Relaxed point defects in Mn2FeGa3 (Cmce)

Each is one defect in a periodic cell, named by the atoms that it adds and removes. Nearby atoms may have rearranged, and its site needn't be the most stable one. Unless it was free, the lattice is the bulk crystal's, which may come from another functional.

One Mn vacancy (Fe16Ga48Mn31, net moment 3.5 μB), relaxed in r2SCAN:
95
Lattice="-7.3849 7.6882 0 14.7698 0 0 0 0 -11.5664" pbc="T T T"
Mn 7.385 6.708 -10.667
Ga 1.788 0.954 -10.644
Ga 5.531 0.956 -10.605
Ga 9.239 0.956 -10.605
Ga 12.982 0.954 -10.644
Mn 3.647 2.834 -10.638
Mn 11.123 2.834 -10.638
Fe 0 2.897 -10.634
Fe 7.385 2.914 -10.627
Ga -1.843 4.802 -10.61
Ga 1.843 4.802 -10.61
Ga 5.527 4.79 -10.608
Ga 9.242 4.79 -10.608
Mn 0 6.691 -10.632
Fe -3.708 6.763 -10.631
Fe 3.708 6.763 -10.631
Mn 0 0.945 -8.692
Mn 3.686 0.95 -8.668
Mn 11.084 0.95 -8.668
Mn 7.385 0.955 -8.686
Ga -1.841 2.869 -8.665
Ga 1.841 2.869 -8.665
Ga 5.531 2.875 -8.686
Ga 9.239 2.875 -8.686
Mn -3.686 4.793 -8.689
Mn 0 4.8 -8.662
Mn 3.686 4.793 -8.689
Mn 7.385 4.798 -8.677
Ga -5.54 6.718 -8.679
Ga -1.845 6.721 -8.678
Ga 1.845 6.721 -8.678
Ga 5.54 6.718 -8.679
Ga 1.846 0.945 -6.745
Ga 12.924 0.945 -6.745
Ga 5.537 0.954 -6.748
Ga 9.233 0.954 -6.748
Mn 0 2.842 -6.717
Mn 7.385 2.848 -6.723
Fe 3.695 2.913 -6.721
Fe 11.075 2.913 -6.721
Ga -1.842 4.792 -6.744
Ga 1.842 4.792 -6.744
Ga 5.542 4.798 -6.749
Ga 9.228 4.798 -6.749
Mn -3.687 6.685 -6.721
Mn 3.687 6.685 -6.721
Fe 7.385 6.75 -6.724
Fe 0 6.753 -6.721
Mn 3.692 0.997 -4.852
Mn 11.078 0.997 -4.852
Fe 0 0.926 -4.816
Fe 7.385 0.938 -4.839
Ga -1.838 2.886 -4.818
Ga 1.838 2.886 -4.818
Ga 5.54 2.893 -4.816
Ga 9.229 2.893 -4.816
Fe -3.689 4.774 -4.836
Mn 0 4.841 -4.846
Fe 3.689 4.774 -4.836
Mn 7.385 4.839 -4.843
Ga -5.533 6.733 -4.819
Ga -1.85 6.735 -4.815
Ga 1.85 6.735 -4.815
Ga 5.533 6.733 -4.819
Ga 1.826 0.962 -2.87
Ga 5.533 0.97 -2.887
Ga 9.236 0.97 -2.887
Ga 12.944 0.962 -2.87
Mn 0 2.862 -2.876
Mn 3.673 2.882 -2.879
Mn 7.385 2.893 -2.893
Mn 11.097 2.882 -2.879
Ga -1.84 4.81 -2.885
Ga 1.84 4.81 -2.885
Ga 5.537 4.809 -2.888
Ga 9.233 4.809 -2.888
Mn -3.702 6.742 -2.892
Mn 0 6.739 -2.886
Mn 3.702 6.742 -2.892
Mn 7.385 6.75 -2.87
Ga -1.801 2.85 -0.964
Ga 1.801 2.85 -0.964
Ga 5.525 2.892 -0.958
Ga 9.245 2.892 -0.958
Ga -1.847 6.737 -0.962
Ga 1.847 6.737 -0.962
Ga -5.563 6.755 -0.971
Ga 5.563 6.755 -0.971
Fe 3.67 0.931 -0.936
Fe 11.1 0.931 -0.936
Mn 7.385 1.001 -0.933
Mn -3.689 4.838 -0.936
Fe 0 4.761 -0.943
Mn 3.689 4.838 -0.936
Fe 7.385 4.8 -0.937

One Fe vacancy (Fe15Ga48Mn32, net moment 2.5 μB), relaxed in r2SCAN:
95
Lattice="-7.3849 7.6882 0 14.7698 0 0 0 0 -11.5664" pbc="T T T"
Ga 1.836 0.958 -10.604
Ga 5.54 0.951 -10.603
Ga 9.23 0.951 -10.603
Ga 12.934 0.958 -10.604
Fe 0 2.921 -10.627
Mn 3.694 2.851 -10.627
Fe 7.385 2.903 -10.628
Mn 11.076 2.851 -10.627
Ga -1.854 4.802 -10.6
Ga 1.854 4.802 -10.6
Ga 5.532 4.795 -10.604
Ga 9.238 4.795 -10.604
Mn 0 6.698 -10.626
Mn 7.385 6.686 -10.634
Fe -3.693 6.754 -10.629
Fe 3.693 6.754 -10.629
Mn 3.683 0.95 -8.673
Mn 7.385 0.945 -8.673
Mn 11.087 0.95 -8.673
Mn 0 0.954 -8.67
Ga -1.847 2.879 -8.675
Ga 1.847 2.879 -8.675
Ga 5.536 2.869 -8.673
Ga 9.234 2.869 -8.673
Mn -3.696 4.796 -8.67
Mn 0 4.808 -8.67
Mn 3.696 4.796 -8.67
Mn 7.385 4.773 -8.685
Ga -5.542 6.72 -8.686
Ga -1.856 6.723 -8.667
Ga 1.856 6.723 -8.667
Ga 5.542 6.72 -8.686
Ga 5.517 0.948 -6.744
Ga 9.252 0.948 -6.744
Ga 1.801 0.955 -6.723
Ga 12.969 0.955 -6.723
Mn 7.385 2.835 -6.718
Mn 0 2.864 -6.721
Fe 3.679 2.905 -6.718
Fe 11.091 2.905 -6.718
Ga -1.852 4.811 -6.74
Ga 1.852 4.811 -6.74
Ga 5.546 4.784 -6.743
Ga 9.224 4.784 -6.743
Mn -3.733 6.702 -6.714
Mn 3.733 6.702 -6.714
Fe 7.385 6.724 -6.749
Fe 0 6.762 -6.72
Fe 7.385 0.928 -4.846
Mn 3.661 1 -4.848
Mn 11.109 1 -4.848
Ga -1.814 2.888 -4.815
Ga 1.814 2.888 -4.815
Ga 5.534 2.887 -4.819
Ga 9.236 2.887 -4.819
Fe -3.699 4.782 -4.846
Mn 0 4.835 -4.848
Fe 3.699 4.782 -4.846
Mn 7.385 4.844 -4.844
Ga -1.866 6.738 -4.823
Ga 1.866 6.738 -4.823
Ga -5.593 6.765 -4.817
Ga 5.593 6.765 -4.817
Ga 1.812 0.977 -2.902
Ga 5.526 0.968 -2.895
Ga 9.244 0.968 -2.895
Ga 12.957 0.977 -2.902
Mn 0 2.929 -2.873
Mn 3.681 2.891 -2.89
Mn 7.385 2.888 -2.899
Mn 11.089 2.891 -2.89
Ga -1.855 4.828 -2.896
Ga 1.855 4.828 -2.896
Ga 5.537 4.807 -2.896
Ga 9.233 4.807 -2.896
Mn -3.715 6.75 -2.899
Mn 0 6.741 -2.89
Mn 3.715 6.75 -2.899
Mn 7.385 6.723 -2.863
Mn 0 1.004 -0.951
Ga -1.854 2.898 -0.957
Ga 1.854 2.898 -0.957
Ga 5.531 2.889 -0.966
Ga 9.239 2.889 -0.966
Ga -5.543 6.738 -0.957
Ga -1.847 6.74 -0.966
Ga 1.847 6.74 -0.966
Ga 5.543 6.738 -0.957
Fe 3.688 0.937 -0.933
Fe 11.082 0.937 -0.933
Mn 7.385 0.997 -0.942
Mn -3.694 4.844 -0.944
Fe 0 4.797 -0.929
Mn 3.694 4.844 -0.944
Fe 7.385 4.761 -0.931

One Ga vacancy (Fe16Ga47Mn32, net moment 0.3 μB), relaxed in r2SCAN:
95
Lattice="-7.3849 7.6882 0 14.7698 0 0 0 0 -11.5664" pbc="T T T"
Ga 5.479 0.949 -10.609
Ga 9.225 0.952 -10.604
Ga 12.99 0.955 -10.602
Mn 3.623 2.826 -10.63
Mn 11.09 2.839 -10.631
Fe 0.024 2.941 -10.622
Fe 7.383 2.903 -10.628
Ga -1.853 4.801 -10.604
Ga 1.841 4.806 -10.605
Ga 5.531 4.788 -10.601
Ga 9.242 4.786 -10.604
Fe -3.738 6.749 -10.632
Mn -0.013 6.698 -10.632
Mn 7.422 6.68 -10.629
Fe 3.699 6.764 -10.627
Mn 0.03 0.949 -8.678
Mn 3.67 0.949 -8.656
Mn 7.371 0.949 -8.687
Mn 11.088 0.951 -8.676
Ga 1.831 2.841 -8.71
Ga -1.836 2.872 -8.676
Ga 5.519 2.866 -8.688
Ga 9.231 2.868 -8.673
Mn -3.69 4.783 -8.674
Mn -0.007 4.807 -8.667
Mn 3.692 4.793 -8.686
Mn 7.379 4.788 -8.675
Ga -5.534 6.747 -8.708
Ga -1.862 6.723 -8.681
Ga 1.844 6.725 -8.675
Ga 5.553 6.724 -8.681
Ga 9.234 0.952 -6.751
Ga 1.841 4.782 -6.767
Ga 5.544 4.796 -6.75
Ga 9.223 4.811 -6.764
Ga 12.921 0.95 -6.743
Ga 1.848 0.952 -6.748
Ga 5.533 0.953 -6.743
Mn -0.002 2.845 -6.721
Mn 7.38 2.843 -6.723
Fe 3.693 2.918 -6.72
Fe 11.077 2.906 -6.72
Ga -1.841 4.796 -6.745
Mn -3.692 6.686 -6.718
Mn 3.697 6.691 -6.724
Fe -0.002 6.761 -6.722
Fe 7.384 6.75 -6.72
Fe 0.004 0.93 -4.842
Fe 7.39 0.937 -4.846
Mn 3.688 1.002 -4.848
Mn 11.072 0.996 -4.844
Ga -1.837 2.889 -4.818
Ga 1.84 2.901 -4.82
Ga 5.541 2.897 -4.822
Ga 9.227 2.899 -4.819
Fe -3.692 4.768 -4.844
Mn 0.004 4.847 -4.848
Fe 3.69 4.788 -4.844
Mn 7.385 4.838 -4.843
Ga -5.536 6.728 -4.819
Ga -1.85 6.737 -4.821
Ga 1.853 6.729 -4.82
Ga 5.537 6.736 -4.817
Ga 1.851 0.971 -2.893
Ga 5.541 0.971 -2.903
Ga 9.228 0.97 -2.888
Ga 12.933 0.968 -2.886
Mn 0 2.894 -2.895
Mn 3.698 2.907 -2.895
Mn 7.379 2.893 -2.894
Mn 11.083 2.89 -2.884
Ga -1.844 4.812 -2.893
Ga 1.845 4.804 -2.871
Ga 5.541 4.817 -2.887
Ga 9.229 4.825 -2.868
Mn -3.69 6.731 -2.906
Mn -0.001 6.743 -2.888
Mn 3.698 6.742 -2.89
Mn 7.39 6.737 -2.878
Fe 3.66 0.933 -0.966
Ga -1.831 2.883 -0.959
Ga 5.514 2.883 -0.952
Ga 9.236 2.885 -0.964
Ga -1.857 6.743 -0.963
Ga 1.839 6.742 -0.964
Ga 5.564 6.746 -0.951
Fe 11.085 0.932 -0.93
Mn 0.06 1.004 -0.917
Mn 7.369 0.999 -0.933
Ga 1.846 2.872 -0.94
Mn -3.684 4.835 -0.937
Fe -0.005 4.792 -0.946
Mn 3.698 4.845 -0.928
Fe 7.38 4.768 -0.932
Ga -5.53 6.77 -0.926
